Relaxed structures from a DFT study of Mo(NMe2)4 adsorbed on bare Cu2O(111)

They can include metastable forms and reference structures, such as a clean host or a free molecule. Learned potentials proposed many of the starting structures, and made any amorphous part.

A slab (C8Cu64H24MoN4O32), relaxed in r2SCAN+rVV10 with the first 48 atoms held:
133
Lattice="11.9648 0 0 -5.9824 10.3618 0 0 0 33" pbc="T T F"
O 3.5 1.739 5
O 9.482 1.739 5
O 0.509 6.92 5
O 6.491 6.92 5
Cu -1.04 2.603 5.627
Cu 4.942 2.603 5.627
Cu -4.031 7.784 5.627
Cu 1.951 7.784 5.627
Cu 3.378 0.077 5.687
Cu 9.361 0.077 5.687
Cu 2.124 2.662 5.716
Cu 8.107 2.662 5.716
Cu 0.387 5.258 5.687
Cu 6.369 5.258 5.687
Cu -0.867 7.843 5.716
Cu 5.116 7.843 5.716
O 0.505 3.472 6.111
O 6.487 3.472 6.111
O -2.486 8.653 6.111
O 3.496 8.653 6.111
Cu -2.011 4.684 6.224
Cu 3.971 4.684 6.224
Cu -5.002 9.865 6.224
Cu 0.98 9.865 6.224
O -0.15 0.395 7.472
O 5.833 0.395 7.472
O -3.141 5.576 7.472
O 2.841 5.576 7.472
Cu 0.05 3.676 7.914
Cu 6.032 3.676 7.914
Cu -2.941 8.857 7.914
Cu 3.041 8.857 7.914
Cu 1.334 1.229 8.211
Cu 4.325 1.218 8.158
Cu 7.316 1.229 8.211
Cu 10.307 1.218 8.158
Cu -1.658 6.41 8.211
Cu 1.334 6.399 8.158
Cu 4.325 6.41 8.211
Cu 7.316 6.399 8.158
Cu 2.772 3.872 8.253
Cu 8.754 3.872 8.253
Cu -0.219 9.053 8.253
Cu 5.763 9.053 8.253
O 2.842 2.11 8.836
O 8.824 2.11 8.836
O -0.149 7.291 8.836
O 5.833 7.291 8.836
O -3.341 8.889 9.731
O 2.805 9.176 9.734
O -0.185 3.791 9.761
O 5.786 3.823 9.759
Cu 4.293 4.78 10.309
Cu 1.207 9.899 10.333
Cu 5.712 2.075 10.374
Cu 1.285 4.76 10.367
Cu 2.823 7.455 10.419
Cu -1.849 9.748 10.417
Cu 7.29 4.639 10.486
Cu -1.648 4.667 10.504
Cu -3.25 7.186 10.465
Cu -4.752 9.811 10.516
Cu 4.311 9.951 10.502
Cu -0.151 2.099 10.553
Cu 2.844 1.966 10.653
Cu 8.931 2.2 10.665
Cu 5.698 7.169 10.653
Cu -0.085 7.321 10.658
O 2.788 5.694 10.947
O 5.617 0.323 10.97
O 8.79 5.48 11.194
O -0.184 0.383 11.287
O 2.906 1.797 12.479
O 9.016 2.329 12.506
Cu 3.112 4.734 12.543
O 5.587 7.053 12.486
O -0.002 7.401 12.485
Cu 6.548 0.587 12.589
Cu 7.236 7.949 12.592
Cu 4.176 8.226 12.748
Cu -3.159 10.335 12.721
Cu -1.345 3.164 12.838
Cu 5.613 5.237 12.845
Cu 0.135 5.578 12.79
Cu -1.678 8.106 12.77
Cu 1.498 2.929 12.858
Cu 7.321 2.93 12.908
Cu 1.436 8.486 12.863
Cu 8.922 0.557 12.971
Cu 4.413 2.721 12.965
Cu -3.269 5.816 13.016
Cu -5.865 10.251 13.066
O 0.15 3.921 13.507
O -3.254 8.682 13.527
O 5.816 3.613 13.632
O 2.91 9.234 13.577
H 2.275 0.792 14.917
N -3.317 6.147 14.899
H -1.391 7.061 14.928
N -5.49 9.979 14.937
H 4.828 7.165 15.016
H 0.779 1.733 15.07
H 8.611 4.045 15.212
H -1.373 5.312 15.179
H 7.023 4.818 15.272
Mo -4.388 8.082 15.308
H -1.656 9.173 15.314
H 4.503 9.289 15.35
C 1.278 0.8 15.363
C -1.927 6.234 15.397
H 10.71 0.661 15.545
C 8.071 4.946 15.537
C 5.204 10.044 15.692
H 4.944 5.671 15.968
C 5.022 6.766 16.015
C -1.923 9.361 16.353
H 4.123 0.078 16.54
H 1.386 0.811 16.454
H -1.925 6.389 16.485
N 6.339 7.181 16.487
H 8.17 5.003 16.627
N -3.269 8.871 16.639
H 4.233 7.13 16.688
H 5.386 9.917 16.768
H -1.187 8.869 17.002
H 6.318 5.549 17.838
C 6.561 6.618 17.815
C -3.656 9.273 17.991
H 7.597 6.746 18.124
H -4.713 9.085 18.163
H -3.456 10.338 18.152
H 5.909 7.112 18.548
H -3.069 8.719 18.735

A slab (C8Cu64H24MoN4O32), relaxed in r2SCAN+rVV10 with the first 48 atoms held:
133
Lattice="11.9648 0 0 -5.9824 10.3618 0 0 0 33" pbc="T T F"
O 3.5 1.739 5
O 9.482 1.739 5
O 0.509 6.92 5
O 6.491 6.92 5
Cu -1.04 2.603 5.627
Cu 4.942 2.603 5.627
Cu -4.031 7.784 5.627
Cu 1.951 7.784 5.627
Cu 3.378 0.077 5.687
Cu 9.361 0.077 5.687
Cu 2.124 2.662 5.716
Cu 8.107 2.662 5.716
Cu 0.387 5.258 5.687
Cu 6.369 5.258 5.687
Cu -0.867 7.843 5.716
Cu 5.116 7.843 5.716
O 0.505 3.472 6.111
O 6.487 3.472 6.111
O -2.486 8.653 6.111
O 3.496 8.653 6.111
Cu -2.011 4.684 6.224
Cu 3.971 4.684 6.224
Cu -5.002 9.865 6.224
Cu 0.98 9.865 6.224
O -0.15 0.395 7.472
O 5.833 0.395 7.472
O -3.141 5.576 7.472
O 2.841 5.576 7.472
Cu 0.05 3.676 7.914
Cu 6.032 3.676 7.914
Cu -2.941 8.857 7.914
Cu 3.041 8.857 7.914
Cu 1.334 1.229 8.211
Cu 4.325 1.218 8.158
Cu 7.316 1.229 8.211
Cu 10.307 1.218 8.158
Cu -1.658 6.41 8.211
Cu 1.334 6.399 8.158
Cu 4.325 6.41 8.211
Cu 7.316 6.399 8.158
Cu 2.772 3.872 8.253
Cu 8.754 3.872 8.253
Cu -0.219 9.053 8.253
Cu 5.763 9.053 8.253
O 2.842 2.11 8.836
O 8.824 2.11 8.836
O -0.149 7.291 8.836
O 5.833 7.291 8.836
O 5.737 4.003 9.722
O 2.628 8.936 9.724
O -0.146 3.752 9.758
O -3.196 9.03 9.758
Cu -4.765 9.847 10.318
Cu -0.253 2.016 10.397
Cu -1.633 4.621 10.437
Cu 7.29 4.755 10.402
Cu -3.151 7.29 10.39
Cu 4.129 9.781 10.418
Cu -1.713 9.976 10.353
Cu 1.222 9.959 10.371
Cu 5.774 2.304 10.46
Cu 1.307 4.631 10.514
Cu 4.229 4.768 10.482
Cu 2.702 7.248 10.496
Cu 2.96 2.069 10.666
Cu 8.743 2.071 10.664
Cu -0.246 7.068 10.657
Cu 5.796 7.438 10.659
O 11.634 0.273 11.013
O 5.739 0.549 11.011
O -3.12 5.549 11.026
O 2.737 5.555 11.256
O 3.14 1.975 12.505
O 8.65 2.045 12.498
O -0.362 6.862 12.495
O 5.792 7.649 12.491
Cu 0.68 0.363 12.61
Cu -0.33 9.888 12.599
Cu 8.478 0.215 12.743
Cu 7.228 3.241 12.655
Cu 4.048 8.27 12.692
Cu 10.351 2.704 12.788
Cu 4.517 3.187 12.762
Cu -0.212 5.052 12.797
Cu 8.416 5.934 12.812
Cu 1.466 2.662 12.856
Cu 5.871 5.847 12.862
Cu 1.088 7.936 12.865
Cu 3.073 0.207 13.035
Cu 3.246 5.469 13.048
Cu -1.76 7.927 13.039
Cu -4.547 8.33 13.023
O 2.496 8.899 13.413
O -0.073 3.371 13.452
O 5.885 4.158 13.551
O -3.036 8.941 13.815
H 5.681 0.811 14.264
H 8.46 5.851 14.573
H 6.982 1.965 14.656
H 8.193 4.044 14.726
N 3.572 5.341 14.949
C 6.13 1.433 15.083
H 2.171 3.758 15.071
H 4.655 7.155 15.093
H 1.456 5.363 15.187
H 2.909 7.355 15.202
C 8.202 4.979 15.285
C 2.324 4.759 15.484
C 3.741 6.705 15.494
H 3.563 0.974 15.57
N 5.164 2.34 15.637
H 6.494 0.724 15.84
Mo 5.272 4.272 15.758
N 6.973 5.235 15.948
H 9.059 4.983 15.972
H 7.204 7.331 16.085
C 4.076 1.628 16.292
H 2.335 4.688 16.576
H 3.809 6.697 16.588
H 3.343 2.32 16.704
C 7.047 6.458 16.737
H 4.456 0.993 17.104
H 6.129 6.612 17.303
H 7.888 6.415 17.441
N 4.943 4.308 17.695
H 6.614 3.031 17.871
H 3.257 5.532 18.046
C 5.93 3.599 18.503
C 3.997 4.948 18.586
H 6.527 4.299 19.104
H 5.446 2.9 19.2
H 3.461 4.205 19.196
H 4.51 5.621 19.289

A slab (C8Cu64H24MoN4O32, net moment 2 μB), relaxed in r2SCAN+rVV10 with the first 48 atoms held:
133
Lattice="11.9648 0 0 -5.9824 10.3618 0 0 0 33" pbc="T T F"
O 3.5 1.739 5
O 9.482 1.739 5
O 0.509 6.92 5
O 6.491 6.92 5
Cu -1.04 2.603 5.627
Cu 4.942 2.603 5.627
Cu -4.031 7.784 5.627
Cu 1.951 7.784 5.627
Cu 3.378 0.077 5.687
Cu 9.361 0.077 5.687
Cu 2.124 2.662 5.716
Cu 8.107 2.662 5.716
Cu 0.387 5.258 5.687
Cu 6.369 5.258 5.687
Cu -0.867 7.843 5.716
Cu 5.116 7.843 5.716
O 0.505 3.472 6.111
O 6.487 3.472 6.111
O -2.486 8.653 6.111
O 3.496 8.653 6.111
Cu -2.011 4.684 6.224
Cu 3.971 4.684 6.224
Cu -5.002 9.865 6.224
Cu 0.98 9.865 6.224
O -0.15 0.395 7.472
O 5.833 0.395 7.472
O -3.141 5.576 7.472
O 2.841 5.576 7.472
Cu 0.05 3.676 7.914
Cu 6.032 3.676 7.914
Cu -2.941 8.857 7.914
Cu 3.041 8.857 7.914
Cu 1.334 1.229 8.211
Cu 4.325 1.218 8.158
Cu 7.316 1.229 8.211
Cu 10.307 1.218 8.158
Cu -1.658 6.41 8.211
Cu 1.334 6.399 8.158
Cu 4.325 6.41 8.211
Cu 7.316 6.399 8.158
Cu 2.772 3.872 8.253
Cu 8.754 3.872 8.253
Cu -0.219 9.053 8.253
Cu 5.763 9.053 8.253
O 2.842 2.11 8.836
O 8.824 2.11 8.836
O -0.149 7.291 8.836
O 5.833 7.291 8.836
O -3.346 8.887 9.732
O 2.816 9.181 9.735
O -0.187 3.785 9.762
O 5.798 3.82 9.762
Cu 4.297 4.77 10.305
Cu 1.213 9.896 10.335
Cu 5.714 2.07 10.372
Cu 1.286 4.756 10.364
Cu 2.824 7.456 10.417
Cu -1.849 9.745 10.415
Cu 7.299 4.638 10.497
Cu -1.648 4.67 10.506
Cu -3.245 7.182 10.46
Cu -4.753 9.817 10.512
Cu 4.32 9.956 10.511
Cu -0.144 2.095 10.563
Cu 5.661 7.155 10.642
Cu 2.867 1.975 10.655
Cu 8.94 2.216 10.665
Cu -0.061 7.322 10.657
O 2.793 5.689 10.936
O 5.62 0.314 10.97
O 8.794 5.485 11.209
O -0.172 0.381 11.306
O 2.952 1.809 12.482
O 9.043 2.373 12.503
Cu 3.125 4.739 12.54
O 5.545 7.049 12.47
O 0.024 7.407 12.484
Cu 6.572 0.657 12.562
Cu 7.198 7.918 12.55
Cu -1.689 8.056 12.691
Cu 4.159 8.261 12.725
Cu -3.172 10.355 12.716
Cu 0.169 5.584 12.79
Cu 1.536 2.924 12.871
Cu 7.356 2.972 12.937
Cu -1.313 3.19 12.852
Cu 5.613 5.244 12.868
Cu 1.446 8.517 12.851
Cu 8.938 0.605 12.973
Cu 4.454 2.736 12.982
Cu -3.166 5.802 13.046
Cu -5.856 10.305 13.107
O -3.27 8.663 13.43
O 0.194 3.927 13.511
O 2.911 9.281 13.568
O 5.846 3.634 13.666
N -3.157 6.132 14.928
H -1.218 7.01 14.934
H 4.783 7.324 14.866
H 2.282 0.86 14.967
H -1.421 9.151 15.049
N -5.483 10.049 14.976
H 0.783 1.799 15.143
H 8.743 4.029 15.235
H -1.229 5.271 15.24
Mo -4.299 8.111 15.197
H 7.167 4.832 15.316
C 1.285 0.861 15.416
C -1.771 6.208 15.425
H 4.5 9.377 15.374
H 10.737 0.734 15.639
C 8.221 4.938 15.566
C 5.218 10.105 15.738
H 4.825 5.796 15.761
C 4.98 6.882 15.846
C -1.657 9.342 16.098
H 4.472 0.054 16.285
N 6.329 7.172 16.289
N -3.021 8.971 16.405
H 1.402 0.857 16.506
H -1.769 6.399 16.508
H 4.232 7.276 16.548
H 8.331 4.986 16.656
H -0.929 8.796 16.715
H 5.404 9.929 16.807
H 6.294 5.54 17.638
C 6.565 6.603 17.6
C -3.378 9.333 17.76
H 7.611 6.707 17.888
H -4.45 9.214 17.925
H 2.874 0.014 17.975
H 5.95 7.124 18.349
H -2.847 8.703 18.489

The free adsorbate (C8H24MoN4), relaxed in r2SCAN+rVV10:
37
C8H24MoN4
Mo 0 0.001 0
C 2.073 -2.05 -0.688
N 0.958 -1.238 -1.145
C 0.416 -1.738 -2.397
H 2.903 -2.016 -1.408
H 1.791 -3.106 -0.567
H 2.439 -1.678 0.27
H -0.44 -1.135 -2.703
H 0.092 -2.786 -2.316
H 1.169 -1.692 -3.197
C -2.036 2.098 -0.659
N -0.898 1.315 -1.109
C -0.291 1.895 -2.295
H -2.451 1.666 0.253
H -2.829 2.111 -1.421
H -1.764 3.144 -0.456
H -1 1.902 -3.135
H 0.026 2.935 -2.13
H 0.582 1.312 -2.594
C 2.562 1.34 0.789
N 1.237 0.902 1.192
C 0.817 1.548 2.424
H 3.313 1.063 1.542
H 2.841 0.87 -0.156
H 2.616 2.432 0.663
H 1.486 1.281 3.255
H -0.193 1.231 2.688
H 0.827 2.645 2.34
C -2.598 -1.388 0.558
N -1.297 -0.979 1.06
C -0.943 -1.705 2.268
H -2.826 -0.858 -0.367
H -3.389 -1.16 1.286
H -2.643 -2.469 0.36
H 0.05 -1.406 2.608
H -0.944 -2.794 2.112
H -1.658 -1.493 3.077

A slab (C8Cu64H24MoN4O32), relaxed in r2SCAN+rVV10 with the first 48 atoms held:
133
Lattice="11.9648 0 0 -5.9824 10.3618 0 0 0 33" pbc="T T F"
O 3.5 1.739 5
O 9.482 1.739 5
O 0.509 6.92 5
O 6.491 6.92 5
Cu -1.04 2.603 5.627
Cu 4.942 2.603 5.627
Cu -4.031 7.784 5.627
Cu 1.951 7.784 5.627
Cu 3.378 0.077 5.687
Cu 9.361 0.077 5.687
Cu 2.124 2.662 5.716
Cu 8.107 2.662 5.716
Cu 0.387 5.258 5.687
Cu 6.369 5.258 5.687
Cu -0.867 7.843 5.716
Cu 5.116 7.843 5.716
O 0.505 3.472 6.111
O 6.487 3.472 6.111
O -2.486 8.653 6.111
O 3.496 8.653 6.111
Cu -2.011 4.684 6.224
Cu 3.971 4.684 6.224
Cu -5.002 9.865 6.224
Cu 0.98 9.865 6.224
O -0.15 0.395 7.472
O 5.833 0.395 7.472
O -3.141 5.576 7.472
O 2.841 5.576 7.472
Cu 0.05 3.676 7.914
Cu 6.032 3.676 7.914
Cu -2.941 8.857 7.914
Cu 3.041 8.857 7.914
Cu 1.334 1.229 8.211
Cu 4.325 1.218 8.158
Cu 7.316 1.229 8.211
Cu 10.307 1.218 8.158
Cu -1.658 6.41 8.211
Cu 1.334 6.399 8.158
Cu 4.325 6.41 8.211
Cu 7.316 6.399 8.158
Cu 2.772 3.872 8.253
Cu 8.754 3.872 8.253
Cu -0.219 9.053 8.253
Cu 5.763 9.053 8.253
O 2.842 2.11 8.836
O 8.824 2.11 8.836
O -0.149 7.291 8.836
O 5.833 7.291 8.836
O -0.209 3.931 9.738
O -3.245 9.102 9.729
O 5.758 3.685 9.758
O 2.724 8.854 9.751
Cu 7.236 4.65 10.341
Cu 4.196 9.851 10.296
Cu -0.24 2.206 10.409
Cu -1.717 4.806 10.357
Cu -3.238 7.378 10.396
Cu -4.749 9.986 10.353
Cu 5.782 1.97 10.475
Cu 4.284 4.534 10.496
Cu 1.305 4.671 10.529
Cu 2.792 7.148 10.508
Cu 1.271 9.72 10.528
Cu -1.722 9.845 10.49
Cu 8.806 1.846 10.649
Cu 5.835 7.052 10.65
Cu 2.663 2.056 10.654
Cu -0.226 7.251 10.668
O 11.644 0.45 10.947
O 8.697 5.629 10.95
O 5.782 0.265 11.217
O 2.844 5.434 11.249
Cu 5.629 9.66 12.445
O 8.865 1.563 12.469
O 2.551 2.014 12.489
Cu 4.296 2.74 12.548
Cu 8.694 4.616 12.548
O 5.901 6.714 12.462
O -0.351 7.226 12.503
Cu 2.519 0.179 12.737
Cu 0.992 2.967 12.752
Cu 6.102 4.906 12.833
Cu -0.514 5.417 12.837
Cu 1.336 7.913 12.801
Cu -1.916 8.154 12.784
Cu 3.053 10.115 12.831
Cu 7.386 2.589 12.924
Cu 10.194 2.743 12.927
Cu 4.364 7.647 12.909
Cu 7.236 7.888 12.893
Cu 5.448 0.435 13.04
Cu 3.297 5.055 13.013
O -0.434 3.76 13.546
O 2.89 8.461 13.548
O -3.397 8.906 13.507
O 5.801 3.249 13.609
N 5.452 0.739 14.935
H 2.193 1.051 14.935
N 3.582 4.705 14.88
H 7.457 1.482 14.952
H 1.347 10.076 14.994
H 1.55 4.08 15.078
H 1.795 5.829 15.136
H 5.399 5.803 15.056
C 6.873 0.646 15.349
Mo 4.581 2.723 15.313
H 3.933 6.76 15.321
H -2.255 9.907 15.294
H 7.002 4.387 15.42
C 2.219 4.862 15.438
H -0.725 9.053 15.443
C 4.396 5.778 15.487
C -1.231 10.007 15.64
C 1.991 1.407 15.949
H 1.059 1.988 15.928
H 6.949 0.663 16.442
N 3.101 2.209 16.447
C 6.995 4.014 16.444
H 2.241 4.846 16.534
H 1.827 0.53 16.589
H 7.927 3.461 16.613
H 4.486 5.624 16.572
N 5.841 3.155 16.68
H -1.22 10.176 16.725
H 6.985 4.868 17.132
C 2.783 2.674 17.794
H 1.769 3.088 17.836
C 5.939 2.549 18.005
H 5.191 1.771 18.133
H 3.485 3.438 18.12
H 6.932 2.111 18.157
H 2.817 1.834 18.501
H 5.8 3.311 18.784

A slab (C8Cu64H24MoN4O32), relaxed in r2SCAN+rVV10 with the first 48 atoms held:
133
Lattice="11.9648 0 0 -5.9824 10.3618 0 0 0 33" pbc="T T F"
O 3.5 1.739 5
O 9.482 1.739 5
O 0.509 6.92 5
O 6.491 6.92 5
Cu -1.04 2.603 5.627
Cu 4.942 2.603 5.627
Cu -4.031 7.784 5.627
Cu 1.951 7.784 5.627
Cu 3.378 0.077 5.687
Cu 9.361 0.077 5.687
Cu 2.124 2.662 5.716
Cu 8.107 2.662 5.716
Cu 0.387 5.258 5.687
Cu 6.369 5.258 5.687
Cu -0.867 7.843 5.716
Cu 5.116 7.843 5.716
O 0.505 3.472 6.111
O 6.487 3.472 6.111
O -2.486 8.653 6.111
O 3.496 8.653 6.111
Cu -2.011 4.684 6.224
Cu 3.971 4.684 6.224
Cu -5.002 9.865 6.224
Cu 0.98 9.865 6.224
O -0.15 0.395 7.472
O 5.833 0.395 7.472
O -3.141 5.576 7.472
O 2.841 5.576 7.472
Cu 0.05 3.676 7.914
Cu 6.032 3.676 7.914
Cu -2.941 8.857 7.914
Cu 3.041 8.857 7.914
Cu 1.334 1.229 8.211
Cu 4.325 1.218 8.158
Cu 7.316 1.229 8.211
Cu 10.307 1.218 8.158
Cu -1.658 6.41 8.211
Cu 1.334 6.399 8.158
Cu 4.325 6.41 8.211
Cu 7.316 6.399 8.158
Cu 2.772 3.872 8.253
Cu 8.754 3.872 8.253
Cu -0.219 9.053 8.253
Cu 5.763 9.053 8.253
O 2.842 2.11 8.836
O 8.824 2.11 8.836
O -0.149 7.291 8.836
O 5.833 7.291 8.836
O 5.636 3.69 9.732
O -0.177 3.991 9.737
O -3.187 9 9.758
O 2.798 8.986 9.758
Cu -1.773 4.711 10.342
Cu -4.679 9.958 10.308
Cu -0.17 2.268 10.419
Cu 7.128 4.554 10.414
Cu -3.261 7.248 10.36
Cu 4.276 9.944 10.363
Cu 5.72 1.991 10.481
Cu 4.23 4.627 10.5
Cu 1.329 4.772 10.501
Cu 2.848 7.29 10.535
Cu -1.687 9.818 10.487
Cu 1.334 9.852 10.521
Cu 2.679 2.002 10.651
Cu 8.879 2.12 10.659
Cu 5.873 7.15 10.654
Cu -0.033 7.388 10.664
O -0.201 0.506 10.95
O 8.614 5.493 10.958
O 5.784 0.287 11.223
O 2.826 5.574 11.265
O 2.551 1.888 12.484
O 8.952 2.184 12.486
O 5.975 6.979 12.481
O 0.069 7.526 12.503
Cu 6.122 9.902 12.542
Cu 4.197 2.772 12.602
Cu -2.449 5.855 12.574
Cu 7.271 2.904 12.724
Cu 5.852 5.161 12.727
Cu 2.63 0.074 12.848
Cu 9.144 0.361 12.773
Cu 1.147 3.057 12.765
Cu -1.593 3.301 12.84
Cu 1.691 8.323 12.838
Cu -0.072 5.754 12.95
Cu 4.545 8.075 12.875
Cu -1.603 8.154 12.947
Cu 5.59 0.601 13.046
Cu 3.174 5.141 13.046
Cu -4.49 7.911 12.978
O 5.7 3.491 13.483
O 3.192 9.068 13.506
O -0.132 4.072 13.557
O -3.112 8.83 13.665
N 5.613 0.968 14.927
H 7.571 1.812 14.861
N 3.507 4.843 14.916
H 7.541 0.045 14.985
H 5.262 6.05 14.956
H 2.307 1.196 15.106
H 6.936 4.753 15.164
C 7.044 0.967 15.311
Mo 4.625 2.908 15.309
H 1.537 4.109 15.271
H 1.681 5.864 15.296
H 3.761 6.931 15.268
C 4.287 5.982 15.441
H -2.025 10.067 15.37
H -0.452 9.284 15.488
C 2.186 4.928 15.574
C -0.995 10.22 15.677
C 2.171 1.507 16.147
H 1.209 2.03 16.224
C 7.04 4.407 16.192
H 8.015 3.914 16.292
H 7.143 1.033 16.4
N 5.963 3.485 16.542
H 4.444 5.873 16.523
N 3.273 2.361 16.576
H 2.296 4.93 16.665
H 5.023 0.054 16.757
H 2.113 0.602 16.766
H 7.037 5.277 16.86
C 3.023 2.817 17.939
C 6.209 2.94 17.876
H 7.243 2.588 17.968
H 5.536 2.112 18.086
H 1.997 3.183 18.053
H 3.71 3.615 18.213
H 3.148 1.985 18.646
H 6.065 3.718 18.637

A slab (C8Cu64H24MoN4O32), relaxed in r2SCAN+rVV10 with the first 48 atoms held:
133
Lattice="11.9648 0 0 -5.9824 10.3618 0 0 0 33" pbc="T T F"
O 3.5 1.739 5
O 9.482 1.739 5
O 0.509 6.92 5
O 6.491 6.92 5
Cu -1.04 2.603 5.627
Cu 4.942 2.603 5.627
Cu -4.031 7.784 5.627
Cu 1.951 7.784 5.627
Cu 3.378 0.077 5.687
Cu 9.361 0.077 5.687
Cu 2.124 2.662 5.716
Cu 8.107 2.662 5.716
Cu 0.387 5.258 5.687
Cu 6.369 5.258 5.687
Cu -0.867 7.843 5.716
Cu 5.116 7.843 5.716
O 0.505 3.472 6.111
O 6.487 3.472 6.111
O -2.486 8.653 6.111
O 3.496 8.653 6.111
Cu -2.011 4.684 6.224
Cu 3.971 4.684 6.224
Cu -5.002 9.865 6.224
Cu 0.98 9.865 6.224
O -0.15 0.395 7.472
O 5.833 0.395 7.472
O -3.141 5.576 7.472
O 2.841 5.576 7.472
Cu 0.05 3.676 7.914
Cu 6.032 3.676 7.914
Cu -2.941 8.857 7.914
Cu 3.041 8.857 7.914
Cu 1.334 1.229 8.211
Cu 4.325 1.218 8.158
Cu 7.316 1.229 8.211
Cu 10.307 1.218 8.158
Cu -1.658 6.41 8.211
Cu 1.334 6.399 8.158
Cu 4.325 6.41 8.211
Cu 7.316 6.399 8.158
Cu 2.772 3.872 8.253
Cu 8.754 3.872 8.253
Cu -0.219 9.053 8.253
Cu 5.763 9.053 8.253
O 2.842 2.11 8.836
O 8.824 2.11 8.836
O -0.149 7.291 8.836
O 5.833 7.291 8.836
O 5.635 3.687 9.733
O -0.181 3.99 9.736
O -3.19 8.998 9.758
O 2.796 8.983 9.759
Cu -1.777 4.711 10.342
Cu -4.68 9.959 10.307
Cu -0.174 2.268 10.419
Cu 7.125 4.551 10.417
Cu -3.264 7.246 10.362
Cu 4.272 9.944 10.362
Cu 5.72 1.989 10.483
Cu 4.229 4.623 10.501
Cu 1.326 4.77 10.501
Cu 2.846 7.287 10.535
Cu -1.69 9.815 10.486
Cu 1.333 9.85 10.523
Cu 2.679 2.001 10.651
Cu 8.87 2.119 10.66
Cu 5.864 7.142 10.653
Cu -0.034 7.382 10.664
O -0.205 0.506 10.948
O 8.61 5.492 10.959
O 5.782 0.284 11.223
O 2.824 5.569 11.263
O 2.552 1.886 12.482
O 8.94 2.181 12.488
O 5.958 6.966 12.48
O 0.065 7.514 12.504
Cu 6.11 9.89 12.534
Cu 4.199 2.776 12.596
Cu -2.455 5.836 12.58
Cu 7.261 2.9 12.742
Cu 5.846 5.149 12.741
Cu 2.625 0.064 12.824
Cu 9.132 0.359 12.775
Cu 1.145 3.052 12.762
Cu -1.601 3.293 12.844
Cu 1.684 8.315 12.838
Cu -1.611 8.141 12.936
Cu 4.532 8.067 12.875
Cu 5.562 0.589 13.044
Cu 3.163 5.136 13.046
Cu -0.077 5.741 12.952
Cu -4.506 7.899 12.969
O 5.693 3.485 13.508
O 3.183 9.065 13.506
O -0.137 4.059 13.56
O -3.124 8.819 13.644
N 5.569 0.951 14.926
H 7.524 1.803 14.867
N 3.492 4.843 14.917
H 7.501 0.036 14.993
H 2.267 1.163 15.024
H 5.275 6.01 14.951
H 6.916 4.69 15.247
C 6.999 0.956 15.316
Mo 4.572 2.887 15.306
H 1.507 4.157 15.282
H 1.692 5.909 15.299
H 3.793 6.928 15.254
C 4.297 5.969 15.434
H -2.069 10.049 15.365
H -0.495 9.267 15.485
C 2.175 4.962 15.579
C -1.039 10.202 15.674
C 2.089 1.484 16.055
H 1.129 2.016 16.086
C 6.98 4.34 16.276
H 7.094 1.025 16.405
H 7.943 3.83 16.407
N 3.179 2.332 16.524
H 4.45 5.863 16.518
N 5.877 3.434 16.586
H 1.996 0.585 16.678
H 2.288 4.968 16.669
H 4.977 0.035 16.755
H 6.97 5.207 16.948
C 2.886 2.778 17.882
C 6.075 2.874 17.923
H 7.1 2.506 18.043
H 1.857 3.146 17.964
H 5.383 2.056 18.107
H 3.565 3.571 18.185
H 2.986 1.939 18.585
H 5.921 3.65 18.686
